Relaxed structures from a DFT study of the Σ13 (510)[001] symmetric tilt grain boundary in fluorite CoSi2

They can include metastable forms and reference structures, such as a clean host or a free molecule. Learned potentials proposed many of the starting structures, and made any amorphous part.

One form of the boundary (46 Co and 92 Si atoms), relaxed in r2SCAN:
138
Lattice="5.3155 0 0 0 13.552 0 0 0 24.3651" pbc="T T T"
Si 1.331 2.838 0.15
Si 3.984 2.838 0.15
Co 2.658 9.444 0.237
Si 1.314 0.221 0.662
Si 4.002 0.221 0.662
Co 0 6.902 0.751
Co 2.658 4.387 1.244
Si 1.316 11.064 1.19
Si 4 11.064 1.19
Co 0 1.831 1.734
Si 1.352 8.413 1.773
Si 3.963 8.413 1.773
Co 2.658 12.672 2.167
Si 1.328 5.9 2.334
Si 3.987 5.9 2.334
Si 1.288 3.408 2.841
Si 4.027 3.408 2.841
Co 0 9.969 2.815
Si 1.318 0.679 3.178
Si 3.997 0.679 3.178
Co 2.658 7.267 3.711
Si 1.397 11.634 3.687
Si 3.918 11.634 3.687
Co 0 5.109 4.101
Co 2.658 2.273 4.281
Si 1.421 9.02 4.254
Si 3.894 9.02 4.254
Co 0 13.038 4.766
Co 0 10.589 5.305
Si 1.328 3.797 5.501
Si 3.987 3.797 5.501
Co 2.658 10.658 5.489
Si 1.327 1.091 5.602
Si 3.988 1.091 5.602
Si 1.299 6.467 5.618
Si 4.016 6.467 5.618
Si 1.23 9.26 6.713
Si 4.086 9.26 6.713
Si 1.237 12.144 6.721
Si 4.078 12.144 6.721
Co 0 2.459 6.818
Co 2.658 5.087 6.95
Co 0 7.546 7.398
Si 1.293 0.954 7.947
Si 4.022 0.954 7.947
Co 2.658 10.406 8.008
Si 1.374 3.575 8.24
Si 3.942 3.575 8.24
Si 1.333 6.1 8.611
Si 3.983 6.1 8.611
Co 0 12.776 8.626
Si 1.324 8.7 9.153
Si 3.991 8.7 9.153
Co 2.658 1.95 9.349
Si 1.327 11.26 9.738
Si 3.988 11.26 9.738
Co 0 4.599 9.762
Co 2.658 7.172 10.171
Si 1.313 0.313 10.339
Si 4.003 0.313 10.339
Co 0 9.68 10.735
Si 1.318 3.039 10.852
Si 3.997 3.039 10.852
Si 1.329 5.637 11.302
Si 3.987 5.637 11.302
Co 2.658 12.286 11.289
Si 1.34 8.164 11.821
Si 3.975 8.164 11.821
Co 0 1.4 11.85
Si 1.331 10.714 12.333
Si 3.984 10.714 12.333
Co 2.658 4.108 12.42
Si 1.314 13.331 12.844
Si 4.002 13.331 12.844
Co 0 6.65 12.933
Si 1.316 2.488 13.373
Si 4 2.488 13.373
Co 2.658 9.165 13.427
Co 0 11.721 13.917
Si 1.352 5.139 13.956
Si 3.963 5.139 13.956
Co 2.658 0.88 14.349
Si 1.328 7.652 14.517
Si 3.987 7.652 14.517
Co 0 3.583 14.997
Si 1.288 10.144 15.024
Si 4.027 10.144 15.024
Si 1.318 12.873 15.361
Si 3.997 12.873 15.361
Si 1.397 1.918 15.869
Si 3.918 1.918 15.869
Co 2.658 6.285 15.894
Co 0 8.443 16.284
Si 1.421 4.532 16.437
Si 3.894 4.532 16.437
Co 2.658 11.279 16.464
Co 0 0.514 16.949
Co 0 2.963 17.487
Co 2.658 2.894 17.672
Si 1.328 9.755 17.684
Si 3.987 9.755 17.684
Si 1.299 7.085 17.801
Si 4.016 7.085 17.801
Si 1.327 12.461 17.784
Si 3.988 12.461 17.784
Si 1.237 1.408 18.903
Si 4.078 1.408 18.903
Si 1.23 4.292 18.896
Si 4.086 4.292 18.896
Co 0 11.093 19.001
Co 2.658 8.465 19.133
Co 0 6.006 19.581
Si 1.293 12.598 20.13
Si 4.022 12.598 20.13
Co 2.658 3.146 20.191
Si 1.374 9.977 20.422
Si 3.942 9.977 20.422
Co 0 0.776 20.809
Si 1.333 7.452 20.793
Si 3.983 7.452 20.793
Si 1.324 4.852 21.335
Si 3.991 4.852 21.335
Co 2.658 11.602 21.532
Si 1.327 2.292 21.921
Si 3.988 2.292 21.921
Co 0 8.953 21.945
Co 2.658 6.38 22.353
Si 1.313 13.239 22.521
Si 4.003 13.239 22.521
Co 0 3.872 22.918
Si 1.318 10.513 23.034
Si 3.997 10.513 23.034
Co 2.658 1.266 23.471
Si 1.329 7.915 23.485
Si 3.987 7.915 23.485
Si 1.34 5.388 24.004
Si 3.975 5.388 24.004
Co 0 12.152 24.033

One form of the boundary (46 Co and 92 Si atoms), relaxed in r2SCAN:
138
Lattice="5.3155 0 0 0 13.552 0 0 0 24.2941" pbc="T T T"
Si 1.342 0.121 0.341
Si 3.974 0.121 0.341
Co 2.658 6.834 0.468
Co 0 4.284 0.857
Si 1.337 10.99 0.882
Si 3.978 10.99 0.882
Co 2.658 1.734 1.374
Si 1.269 8.403 1.401
Si 4.047 8.403 1.401
Co 0 12.582 1.86
Si 1.26 5.778 1.99
Si 4.056 5.778 1.99
Si 1.369 3.304 2.468
Si 3.946 3.304 2.468
Co 2.658 9.884 2.484
Si 1.338 0.596 2.848
Si 3.977 0.596 2.848
Co 2.658 7.382 3.021
Co 0 7.353 3.255
Si 1.309 11.548 3.412
Si 4.006 11.548 3.412
Co 2.658 4.952 3.655
Co 0 2.205 3.923
Si 1.243 9.068 4.032
Si 4.073 9.068 4.032
Co 2.658 13.001 4.474
Si 1.378 6.425 5.044
Si 3.938 6.425 5.044
Si 1.306 3.784 5.108
Si 4.01 3.784 5.108
Co 0 10.776 5.19
Si 1.358 1.106 5.257
Si 3.957 1.106 5.257
Si 1.522 9.459 6.354
Si 3.794 9.459 6.354
Si 1.432 12.205 6.396
Si 3.883 12.205 6.396
Co 2.658 2.522 6.455
Co 0 5.176 6.536
Co 2.658 7.486 6.895
Si 1.364 1.005 7.589
Si 3.952 1.005 7.589
Co 0 10.504 7.661
Si 1.288 3.65 7.854
Si 4.027 3.65 7.854
Si 1.318 6.175 8.231
Si 3.997 6.175 8.231
Co 2.658 12.862 8.318
Si 1.325 8.764 8.727
Si 3.991 8.764 8.727
Co 0 2.035 8.965
Co 2.658 4.692 9.382
Si 1.319 11.343 9.375
Si 3.996 11.343 9.375
Co 0 7.244 9.79
Si 1.344 0.402 9.986
Si 3.972 0.402 9.986
Co 2.658 9.729 10.321
Si 1.352 3.103 10.463
Si 3.963 3.103 10.463
Si 1.33 5.713 10.934
Si 3.986 5.713 10.934
Co 0 12.379 10.941
Si 1.325 8.234 11.432
Si 3.991 8.234 11.432
Co 2.658 1.496 11.498
Si 1.342 10.799 11.927
Si 3.974 10.799 11.927
Co 0 4.153 12.003
Si 1.342 13.431 12.488
Si 3.974 13.431 12.488
Co 2.658 6.718 12.615
Si 1.337 2.562 13.029
Si 3.978 2.562 13.029
Co 0 9.269 13.004
Si 1.269 5.149 13.548
Si 4.047 5.149 13.548
Co 2.658 11.818 13.521
Co 0 0.97 14.007
Si 1.26 7.774 14.137
Si 4.056 7.774 14.137
Co 2.658 3.668 14.631
Si 1.369 10.248 14.615
Si 3.946 10.248 14.615
Si 1.338 12.956 14.995
Si 3.977 12.956 14.995
Co 2.658 6.17 15.169
Co 0 6.199 15.402
Si 1.309 2.004 15.559
Si 4.006 2.004 15.559
Co 2.658 8.6 15.802
Co 0 11.347 16.07
Si 1.243 4.484 16.179
Si 4.073 4.484 16.179
Co 2.658 0.551 16.621
Si 1.378 7.127 17.191
Si 3.938 7.127 17.191
Co 0 2.776 17.337
Si 1.306 9.768 17.255
Si 4.01 9.768 17.255
Si 1.358 12.446 17.404
Si 3.957 12.446 17.404
Si 1.432 1.347 18.543
Si 3.883 1.347 18.543
Si 1.522 4.093 18.501
Si 3.794 4.093 18.501
Co 2.658 11.03 18.602
Co 0 8.376 18.683
Co 2.658 6.066 19.042
Si 1.364 12.547 19.736
Si 3.952 12.547 19.736
Co 0 3.048 19.808
Si 1.288 9.902 20.001
Si 4.027 9.902 20.001
Si 1.318 7.377 20.378
Si 3.997 7.377 20.378
Co 2.658 0.69 20.465
Si 1.325 4.788 20.874
Si 3.991 4.788 20.874
Co 0 11.517 21.112
Si 1.319 2.209 21.522
Si 3.996 2.209 21.522
Co 2.658 8.86 21.529
Co 0 6.308 21.937
Si 1.344 13.15 22.133
Si 3.972 13.15 22.133
Co 2.658 3.823 22.468
Si 1.352 10.449 22.61
Si 3.963 10.449 22.61
Co 0 1.173 23.088
Si 1.33 7.839 23.081
Si 3.986 7.839 23.081
Si 1.325 5.318 23.579
Si 3.991 5.318 23.579
Co 2.658 12.056 23.645
Si 1.342 2.753 24.074
Si 3.974 2.753 24.074
Co 0 9.399 24.15

The cleaved cell (46 Co and 92 Si atoms, net moment 4.3 μB), relaxed in r2SCAN:
138
Lattice="5.3155 0 0 0 13.552 0 0 0 37.3651" pbc="T T F"
Si 1.242 9.263 6.525
Si 4.075 9.263 6.525
Co 2.659 4.966 6.968
Si 1.432 0.945 7.439
Si 3.885 0.945 7.439
Co 0.001 7.677 7.382
Co 2.659 10.332 7.785
Si 1.313 3.388 7.934
Si 4.004 3.388 7.934
Co 0.001 12.896 8.239
Si 1.329 6.109 8.411
Si 3.988 6.109 8.411
Si 1.346 8.719 8.946
Si 3.972 8.719 8.946
Co 2.659 1.898 9.162
Si 1.302 11.31 9.387
Si 4.015 11.31 9.387
Co 0.001 4.53 9.462
Si 1.285 0.272 9.909
Si 4.032 0.272 9.909
Co 2.659 7.168 9.993
Co 0.001 9.748 10.495
Si 1.321 3.029 10.558
Si 3.997 3.029 10.558
Si 1.306 5.612 11.021
Si 4.012 5.612 11.021
Co 2.659 12.31 10.975
Co 0.001 1.363 11.492
Si 1.315 8.183 11.565
Si 4.002 8.183 11.565
Co 2.659 4.087 12.126
Si 1.355 10.746 12.062
Si 3.962 10.746 12.062
Si 1.304 13.319 12.531
Si 4.014 13.319 12.531
Co 0.001 6.64 12.649
Si 1.302 2.467 13.063
Si 4.015 2.467 13.063
Co 2.659 9.174 13.148
Co 0.001 11.731 13.637
Si 1.359 5.131 13.662
Si 3.959 5.131 13.662
Co 2.659 0.872 14.028
Si 1.331 7.649 14.229
Si 3.986 7.649 14.229
Co 0.001 3.567 14.685
Si 1.286 10.15 14.736
Si 4.031 10.15 14.736
Si 1.323 12.876 15.062
Si 3.995 12.876 15.062
Si 1.4 1.912 15.563
Si 3.918 1.912 15.563
Co 2.659 6.287 15.618
Co 0.001 8.437 16.001
Si 1.419 4.526 16.134
Si 3.898 4.526 16.134
Co 2.659 11.28 16.174
Co 0.001 0.517 16.653
Co 0.001 2.971 17.189
Co 2.659 2.883 17.367
Si 1.328 9.757 17.394
Si 3.989 9.757 17.394
Si 1.301 7.084 17.524
Si 4.016 7.084 17.524
Si 1.328 12.463 17.49
Si 3.989 12.463 17.49
Si 1.236 1.4 18.592
Si 4.081 1.4 18.592
Si 1.232 4.299 18.593
Si 4.085 4.299 18.593
Co 0.001 11.098 18.705
Co 2.659 8.475 18.84
Co 0.001 6.007 19.301
Si 1.297 12.598 19.836
Si 4.02 12.598 19.836
Co 2.659 3.14 19.891
Si 1.37 9.984 20.133
Si 3.947 9.984 20.133
Co 0.001 0.78 20.51
Si 1.33 7.463 20.503
Si 3.987 7.463 20.503
Si 1.325 4.855 21.035
Si 3.992 4.855 21.035
Co 2.659 11.607 21.24
Si 1.336 2.287 21.625
Si 3.981 2.287 21.625
Co 0.001 8.966 21.665
Co 2.659 6.386 22.05
Si 1.31 13.231 22.234
Si 4.008 13.231 22.234
Co 0.001 3.868 22.615
Si 1.321 10.526 22.754
Si 3.996 10.526 22.754
Co 2.659 1.249 23.176
Si 1.344 7.933 23.195
Si 3.974 7.933 23.195
Si 1.341 5.398 23.687
Si 3.977 5.398 23.687
Co 0.001 12.149 23.754
Si 1.317 2.805 24.195
Si 4 2.805 24.195
Co 2.659 9.468 24.319
Si 1.325 0.202 24.747
Si 3.992 0.202 24.747
Co 0.001 6.941 24.813
Co 2.659 4.343 25.287
Si 1.329 11.089 25.297
Si 3.988 11.089 25.297
Co 0.001 1.775 25.806
Si 1.342 8.482 25.909
Si 3.975 8.482 25.909
Si 1.4 5.963 26.329
Si 3.917 5.963 26.329
Co 2.659 12.734 26.283
Si 1.419 3.211 26.868
Si 3.898 3.211 26.868
Co 0.001 10.053 26.911
Si 1.353 0.726 27.374
Si 3.964 0.726 27.374
Co 0.001 4.754 27.574
Co 2.659 7.44 27.649
Si 1.402 11.657 27.81
Si 3.916 11.657 27.81
Si 1.379 9.077 28.491
Si 3.939 9.077 28.491
Co 2.659 2.253 28.609
Co 0.001 13.13 28.743
Si 1.192 6.265 28.906
Si 4.126 6.265 28.906
Si 1.28 3.924 29.378
Si 4.037 3.924 29.378
Co 0.001 10.65 29.435
Co 2.659 10.71 29.471
Si 1.288 1.063 30.009
Si 4.029 1.063 30.009
Si 1.342 12.264 30.476
Si 3.975 12.264 30.476
Co 0.001 2.728 30.84

One form of the boundary (46 Co and 92 Si atoms, net moment 1.7 μB), relaxed in r2SCAN:
138
Lattice="5.3155 0 0 0 13.552 0 0 0 24.3647" pbc="T T T"
Si 1.332 2.839 0.15
Si 3.984 2.839 0.15
Co 2.658 9.444 0.236
Si 1.313 0.223 0.661
Si 4.003 0.223 0.661
Co 0 6.902 0.75
Co 2.658 4.388 1.243
Si 1.315 11.065 1.188
Si 4 11.065 1.188
Co 0 1.833 1.734
Si 1.352 8.413 1.771
Si 3.963 8.413 1.771
Co 2.658 12.673 2.164
Si 1.328 5.901 2.333
Si 3.988 5.901 2.333
Si 1.289 3.409 2.84
Si 4.027 3.409 2.84
Co 0 9.97 2.809
Si 1.318 0.679 3.178
Si 3.998 0.679 3.178
Co 2.658 7.26 3.717
Si 1.397 11.632 3.684
Si 3.919 11.632 3.684
Co 0 5.114 4.104
Co 2.658 2.274 4.28
Si 1.422 9.019 4.252
Si 3.894 9.019 4.252
Co 0 13.038 4.766
Co 0 10.584 5.306
Si 1.328 3.797 5.501
Si 3.988 3.797 5.501
Co 2.658 10.66 5.479
Si 1.328 1.09 5.602
Si 3.988 1.09 5.602
Si 1.3 6.468 5.627
Si 4.016 6.468 5.627
Si 1.231 9.258 6.711
Si 4.084 9.258 6.711
Si 1.236 12.141 6.718
Si 4.079 12.141 6.718
Co 0 2.459 6.818
Co 2.658 5.083 6.951
Co 0 7.546 7.402
Si 1.293 0.952 7.945
Si 4.023 0.952 7.945
Co 2.658 10.413 8.005
Si 1.374 3.572 8.24
Si 3.942 3.572 8.24
Si 1.333 6.099 8.61
Si 3.982 6.099 8.61
Co 0 12.774 8.625
Si 1.325 8.7 9.151
Si 3.99 8.7 9.151
Co 2.658 1.947 9.35
Si 1.328 11.259 9.738
Si 3.988 11.259 9.738
Co 0 4.597 9.762
Co 2.658 7.172 10.169
Si 1.313 0.31 10.337
Si 4.003 0.31 10.337
Co 0 9.68 10.734
Si 1.318 3.037 10.851
Si 3.997 3.037 10.851
Si 1.328 5.637 11.3
Si 3.988 5.637 11.3
Co 2.658 12.284 11.288
Co 0 1.398 11.848
Si 1.34 8.164 11.819
Si 3.976 8.164 11.819
Si 1.332 10.713 12.332
Si 3.984 10.713 12.332
Co 2.658 4.108 12.418
Si 1.313 13.329 12.844
Si 4.003 13.329 12.844
Co 0 6.65 12.932
Si 1.315 2.487 13.371
Si 4 2.487 13.371
Co 2.658 9.164 13.425
Co 0 11.719 13.916
Si 1.352 5.139 13.954
Si 3.963 5.139 13.954
Co 2.658 0.879 14.346
Si 1.328 7.651 14.515
Si 3.988 7.651 14.515
Co 0 3.582 14.992
Si 1.289 10.143 15.023
Si 4.027 10.143 15.023
Si 1.318 12.873 15.36
Si 3.998 12.873 15.36
Si 1.397 1.92 15.866
Si 3.919 1.92 15.866
Co 2.658 6.292 15.9
Co 0 8.438 16.287
Si 1.422 4.533 16.434
Si 3.894 4.533 16.434
Co 2.658 11.279 16.463
Co 0 0.514 16.949
Co 0 2.968 17.489
Co 2.658 2.892 17.662
Si 1.328 9.755 17.683
Si 3.988 9.755 17.683
Si 1.3 7.084 17.809
Si 4.016 7.084 17.809
Si 1.328 12.462 17.784
Si 3.988 12.462 17.784
Si 1.236 1.411 18.9
Si 4.079 1.411 18.9
Si 1.231 4.294 18.893
Si 4.084 4.294 18.893
Co 0 11.093 19
Co 2.658 8.469 19.134
Co 0 6.006 19.585
Si 1.293 12.6 20.128
Si 4.023 12.6 20.128
Co 2.658 3.139 20.188
Si 1.374 9.98 20.422
Si 3.942 9.98 20.422
Co 0 0.778 20.807
Si 1.333 7.453 20.792
Si 3.982 7.453 20.792
Si 1.325 4.852 21.333
Si 3.99 4.852 21.333
Co 2.658 11.605 21.532
Si 1.328 2.293 21.92
Si 3.988 2.293 21.92
Co 0 8.956 21.944
Co 2.658 6.38 22.351
Si 1.313 13.242 22.52
Si 4.003 13.242 22.52
Co 0 3.872 22.916
Si 1.318 10.515 23.033
Si 3.997 10.515 23.033
Co 2.658 1.268 23.471
Si 1.328 7.915 23.483
Si 3.988 7.915 23.483
Si 1.34 5.388 24.001
Si 3.976 5.388 24.001
Co 0 12.154 24.03

One form of the boundary (46 Co and 92 Si atoms), relaxed in r2SCAN:
138
Lattice="5.3155 0 0 0 13.552 0 0 0 24.4041" pbc="T T T"
Co 0 8.137 0.305
Si 1.334 1.303 0.38
Si 3.981 1.303 0.38
Co 2.658 5.475 0.885
Si 1.324 12.312 0.852
Si 3.992 12.312 0.852
Si 1.317 9.744 1.321
Si 3.999 9.744 1.321
Co 0 2.821 1.482
Si 1.334 7.088 1.848
Si 3.982 7.088 1.848
Co 2.658 0.272 1.977
Si 1.356 4.417 2.438
Si 3.96 4.417 2.438
Co 0 11.296 2.437
Co 2.658 8.715 2.861
Si 1.308 1.775 3.03
Si 4.007 1.775 3.03
Co 0 6.01 3.408
Si 1.329 12.809 3.554
Si 3.987 12.809 3.554
Si 1.405 10.311 3.97
Si 3.91 10.311 3.97
Co 2.658 3.346 4.096
Si 1.345 7.608 4.335
Si 3.971 7.608 4.335
Co 0 0.655 4.844
Si 1.242 4.979 4.984
Si 4.074 4.979 4.984
Co 2.658 11.907 5.247
Co 0 9.268 5.373
Si 1.185 2.451 5.509
Si 4.13 2.451 5.509
Co 2.658 6.436 5.936
Co 2.658 3.95 6.631
Si 1.32 8.097 6.703
Si 3.995 8.097 6.703
Si 1.329 10.65 6.706
Si 3.986 10.65 6.706
Si 1.326 13.264 6.671
Si 3.99 13.264 6.671
Co 0 6.461 7.511
Si 1.403 2.36 7.876
Si 3.913 2.36 7.876
Co 2.658 9.254 8.033
Co 0 11.937 8.151
Si 1.37 4.904 8.388
Si 3.946 4.904 8.388
Co 2.658 0.608 8.543
Si 1.335 7.551 9.066
Si 3.981 7.551 9.066
Co 0 3.248 9.352
Si 1.247 10.285 9.434
Si 4.068 10.285 9.434
Si 1.338 12.761 9.884
Si 3.977 12.761 9.884
Co 2.658 5.931 9.988
Si 1.362 1.713 10.396
Si 3.954 1.713 10.396
Co 0 8.676 10.527
Si 1.313 4.346 10.958
Si 4.002 4.346 10.958
Co 2.658 11.238 10.994
Co 0 0.21 11.454
Si 1.318 7.033 11.538
Si 3.998 7.033 11.538
Co 2.658 2.755 11.942
Si 1.336 9.685 12.09
Si 3.979 9.685 12.09
Co 0 5.415 12.507
Si 1.334 12.249 12.582
Si 3.981 12.249 12.582
Si 1.324 1.24 13.054
Si 3.992 1.24 13.054
Co 2.658 8.077 13.087
Si 1.317 3.808 13.523
Si 3.999 3.808 13.523
Co 0 10.731 13.684
Si 1.334 6.464 14.05
Si 3.982 6.464 14.05
Co 2.658 13.28 14.179
Co 0 2.256 14.639
Si 1.356 9.135 14.64
Si 3.96 9.135 14.64
Co 2.658 4.837 15.063
Si 1.308 11.777 15.232
Si 4.007 11.777 15.232
Co 0 7.542 15.61
Si 1.329 0.743 15.756
Si 3.987 0.743 15.756
Si 1.405 3.241 16.172
Si 3.91 3.241 16.172
Co 2.658 10.206 16.298
Si 1.345 5.944 16.537
Si 3.971 5.944 16.537
Co 0 12.898 17.046
Si 1.242 8.573 17.186
Si 4.074 8.573 17.186
Co 2.658 1.645 17.449
Co 0 4.284 17.575
Si 1.185 11.101 17.711
Si 4.13 11.101 17.711
Co 2.658 7.116 18.138
Co 2.658 9.602 18.833
Si 1.326 0.288 18.873
Si 3.99 0.288 18.873
Si 1.329 2.902 18.908
Si 3.986 2.902 18.908
Si 1.32 5.455 18.905
Si 3.995 5.455 18.905
Co 0 7.091 19.713
Si 1.403 11.192 20.078
Si 3.913 11.192 20.078
Co 2.658 4.298 20.235
Co 0 1.615 20.353
Si 1.37 8.648 20.59
Si 3.946 8.648 20.59
Co 2.658 12.944 20.745
Si 1.335 6.001 21.268
Si 3.981 6.001 21.268
Si 1.247 3.267 21.636
Si 4.068 3.267 21.636
Co 0 10.304 21.554
Si 1.338 0.791 22.086
Si 3.977 0.791 22.086
Co 2.658 7.621 22.19
Si 1.362 11.839 22.598
Si 3.954 11.839 22.598
Co 0 4.876 22.729
Co 2.658 2.314 23.196
Si 1.313 9.206 23.16
Si 4.002 9.206 23.16
Si 1.318 6.519 23.741
Si 3.998 6.519 23.741
Co 0 13.342 23.656
Co 2.658 10.797 24.144
Si 1.336 3.867 24.292
Si 3.979 3.867 24.292

One form of the boundary (46 Co and 92 Si atoms, net moment 1 μB), relaxed in r2SCAN:
138
Lattice="5.3155 0 0 0 13.552 0 0 0 24.2964" pbc="T T T"
Si 1.342 0.121 0.341
Si 3.974 0.121 0.341
Co 2.658 6.836 0.467
Co 0 4.284 0.857
Si 1.337 10.993 0.88
Si 3.979 10.993 0.88
Co 2.658 1.734 1.373
Si 1.268 8.404 1.402
Si 4.048 8.404 1.402
Co 0 12.584 1.86
Si 1.259 5.78 1.991
Si 4.056 5.78 1.991
Si 1.37 3.305 2.467
Si 3.946 3.305 2.467
Co 2.658 9.89 2.481
Si 1.338 0.598 2.848
Si 3.977 0.598 2.848
Co 2.658 7.384 3.024
Co 0 7.356 3.249
Si 1.309 11.549 3.413
Si 4.007 11.549 3.413
Co 2.658 4.947 3.655
Co 0 2.207 3.924
Si 1.244 9.069 4.029
Si 4.072 9.069 4.029
Co 2.658 13.002 4.475
Si 1.378 6.427 5.036
Si 3.937 6.427 5.036
Si 1.305 3.785 5.11
Si 4.011 3.785 5.11
Co 0 10.773 5.191
Si 1.358 1.107 5.256
Si 3.957 1.107 5.256
Si 1.522 9.457 6.354
Si 3.794 9.457 6.354
Si 1.432 12.206 6.394
Si 3.883 12.206 6.394
Co 2.658 2.523 6.456
Co 0 5.184 6.536
Co 2.658 7.484 6.895
Si 1.365 1.004 7.588
Si 3.951 1.004 7.588
Co 0 10.505 7.661
Si 1.288 3.651 7.852
Si 4.028 3.651 7.852
Si 1.319 6.175 8.235
Si 3.997 6.175 8.235
Co 2.658 12.86 8.318
Si 1.325 8.763 8.729
Si 3.991 8.763 8.729
Co 0 2.035 8.964
Co 2.658 4.69 9.382
Si 1.319 11.342 9.376
Si 3.996 11.342 9.376
Co 0 7.243 9.792
Si 1.343 0.401 9.985
Si 3.973 0.401 9.985
Co 2.658 9.729 10.322
Si 1.353 3.102 10.462
Si 3.962 3.102 10.462
Si 1.33 5.711 10.936
Si 3.985 5.711 10.936
Co 0 12.379 10.943
Si 1.325 8.233 11.434
Si 3.99 8.233 11.434
Co 2.658 1.494 11.497
Si 1.342 10.798 11.928
Si 3.973 10.798 11.928
Co 0 4.15 12.002
Si 1.342 13.431 12.489
Si 3.974 13.431 12.489
Co 2.658 6.716 12.615
Si 1.337 2.559 13.028
Si 3.979 2.559 13.028
Co 0 9.268 13.005
Si 1.268 5.148 13.55
Si 4.048 5.148 13.55
Co 2.658 11.818 13.521
Co 0 0.968 14.008
Si 1.259 7.772 14.14
Si 4.056 7.772 14.14
Co 2.658 3.662 14.629
Si 1.37 10.247 14.616
Si 3.946 10.247 14.616
Si 1.338 12.954 14.996
Si 3.977 12.954 14.996
Co 2.658 6.168 15.172
Co 0 6.196 15.397
Si 1.309 2.003 15.561
Si 4.007 2.003 15.561
Co 2.658 8.605 15.803
Co 0 11.345 16.072
Si 1.244 4.483 16.177
Si 4.072 4.483 16.177
Co 2.658 0.55 16.623
Si 1.378 7.125 17.184
Si 3.937 7.125 17.184
Co 0 2.779 17.339
Si 1.305 9.767 17.258
Si 4.011 9.767 17.258
Si 1.358 12.445 17.405
Si 3.957 12.445 17.405
Si 1.432 1.346 18.542
Si 3.883 1.346 18.542
Si 1.522 4.095 18.503
Si 3.794 4.095 18.503
Co 2.658 11.029 18.604
Co 0 8.368 18.684
Co 2.658 6.068 19.044
Si 1.365 12.548 19.737
Si 3.951 12.548 19.737
Co 0 3.047 19.809
Si 1.288 9.901 20.001
Si 4.028 9.901 20.001
Si 1.319 7.377 20.383
Si 3.997 7.377 20.383
Co 2.658 0.692 20.466
Si 1.325 4.789 20.878
Si 3.991 4.789 20.878
Co 0 11.517 21.112
Si 1.319 2.211 21.524
Si 3.996 2.211 21.524
Co 2.658 8.862 21.53
Co 0 6.309 21.94
Si 1.343 13.151 22.134
Si 3.973 13.151 22.134
Co 2.658 3.824 22.471
Si 1.353 10.45 22.61
Si 3.962 10.45 22.61
Co 0 1.174 23.091
Si 1.33 7.841 23.084
Si 3.985 7.841 23.084
Si 1.325 5.319 23.582
Si 3.99 5.319 23.582
Co 2.658 12.058 23.645
Si 1.342 2.754 24.076
Si 3.973 2.754 24.076
Co 0 9.402 24.15

The cleaved cell (46 Co and 92 Si atoms, net moment 4.4 μB), relaxed in r2SCAN:
138
Lattice="5.3155 0 0 0 13.552 0 0 0 37.3647" pbc="T T F"
Si 1.243 9.264 6.523
Si 4.075 9.264 6.523
Co 2.659 4.964 6.97
Si 1.433 0.946 7.439
Si 3.885 0.946 7.439
Co 0.001 7.679 7.384
Co 2.659 10.331 7.786
Si 1.315 3.385 7.935
Si 4.002 3.385 7.935
Co 0.001 12.897 8.238
Si 1.331 6.111 8.411
Si 3.987 6.111 8.411
Si 1.346 8.719 8.946
Si 3.972 8.719 8.946
Co 2.659 1.897 9.168
Si 1.302 11.31 9.387
Si 4.016 11.31 9.387
Co 0.001 4.531 9.459
Si 1.284 0.271 9.908
Si 4.033 0.271 9.908
Co 2.659 7.169 9.995
Co 0.001 9.749 10.496
Si 1.32 3.031 10.559
Si 3.997 3.031 10.559
Si 1.305 5.613 11.021
Si 4.012 5.613 11.021
Co 2.659 12.31 10.975
Co 0.001 1.364 11.492
Si 1.315 8.184 11.565
Si 4.002 8.184 11.565
Co 2.659 4.088 12.126
Si 1.356 10.746 12.062
Si 3.962 10.746 12.062
Si 1.303 13.319 12.531
Si 4.014 13.319 12.531
Co 0.001 6.64 12.65
Si 1.302 2.468 13.064
Si 4.015 2.468 13.064
Co 2.659 9.174 13.148
Co 0.001 11.732 13.636
Si 1.359 5.132 13.663
Si 3.958 5.132 13.663
Co 2.659 0.873 14.027
Si 1.331 7.65 14.23
Si 3.986 7.65 14.23
Co 0.001 3.567 14.685
Si 1.286 10.151 14.736
Si 4.032 10.151 14.736
Si 1.323 12.877 15.062
Si 3.995 12.877 15.062
Si 1.4 1.912 15.564
Si 3.918 1.912 15.564
Co 2.659 6.285 15.616
Co 0.001 8.439 16.001
Si 1.419 4.525 16.135
Si 3.898 4.525 16.135
Co 2.659 11.281 16.174
Co 0.001 0.516 16.652
Co 0.001 2.971 17.19
Co 2.659 2.883 17.37
Si 1.328 9.757 17.394
Si 3.989 9.757 17.394
Si 1.302 7.084 17.521
Si 4.016 7.084 17.521
Si 1.328 12.463 17.489
Si 3.99 12.463 17.489
Si 1.237 1.398 18.59
Si 4.08 1.398 18.59
Si 1.232 4.301 18.593
Si 4.086 4.301 18.593
Co 0.001 11.098 18.706
Co 2.659 8.475 18.84
Co 0.001 6.009 19.3
Si 1.297 12.599 19.836
Si 4.02 12.599 19.836
Co 2.659 3.145 19.894
Si 1.371 9.984 20.134
Si 3.947 9.984 20.134
Co 0.001 0.782 20.509
Si 1.33 7.464 20.504
Si 3.987 7.464 20.504
Si 1.325 4.857 21.036
Si 3.992 4.857 21.036
Co 2.659 11.608 21.24
Si 1.336 2.287 21.625
Si 3.982 2.287 21.625
Co 0.001 8.967 21.666
Co 2.659 6.387 22.051
Si 1.31 13.232 22.233
Si 4.008 13.232 22.233
Co 0.001 3.869 22.617
Si 1.321 10.526 22.755
Si 3.996 10.526 22.755
Co 2.659 1.248 23.176
Si 1.343 7.933 23.196
Si 3.974 7.933 23.196
Si 1.341 5.398 23.687
Si 3.976 5.398 23.687
Co 0.001 12.151 23.753
Si 1.318 2.805 24.193
Si 3.999 2.805 24.193
Co 2.659 9.466 24.319
Si 1.325 0.203 24.747
Si 3.992 0.203 24.747
Co 0.001 6.938 24.816
Co 2.659 4.344 25.29
Si 1.328 11.089 25.296
Si 3.989 11.089 25.296
Co 0.001 1.778 25.803
Si 1.343 8.482 25.911
Si 3.975 8.482 25.911
Si 1.404 5.967 26.333
Si 3.913 5.967 26.333
Co 2.659 12.732 26.283
Si 1.423 3.202 26.871
Si 3.894 3.202 26.871
Co 0.001 10.054 26.905
Si 1.351 0.723 27.374
Si 3.966 0.723 27.374
Co 0.001 4.748 27.562
Co 2.659 7.443 27.659
Si 1.402 11.657 27.815
Si 3.915 11.657 27.815
Si 1.38 9.082 28.494
Si 3.938 9.082 28.494
Co 2.659 2.246 28.612
Co 0.001 13.128 28.741
Si 1.19 6.258 28.907
Si 4.127 6.258 28.907
Si 1.276 3.915 29.371
Si 4.041 3.915 29.371
Co 0.001 10.644 29.425
Co 2.659 10.725 29.486
Si 1.284 1.058 30.01
Si 4.034 1.058 30.01
Si 1.315 12.261 30.511
Si 4.003 12.261 30.511
Co 0.001 2.728 30.841
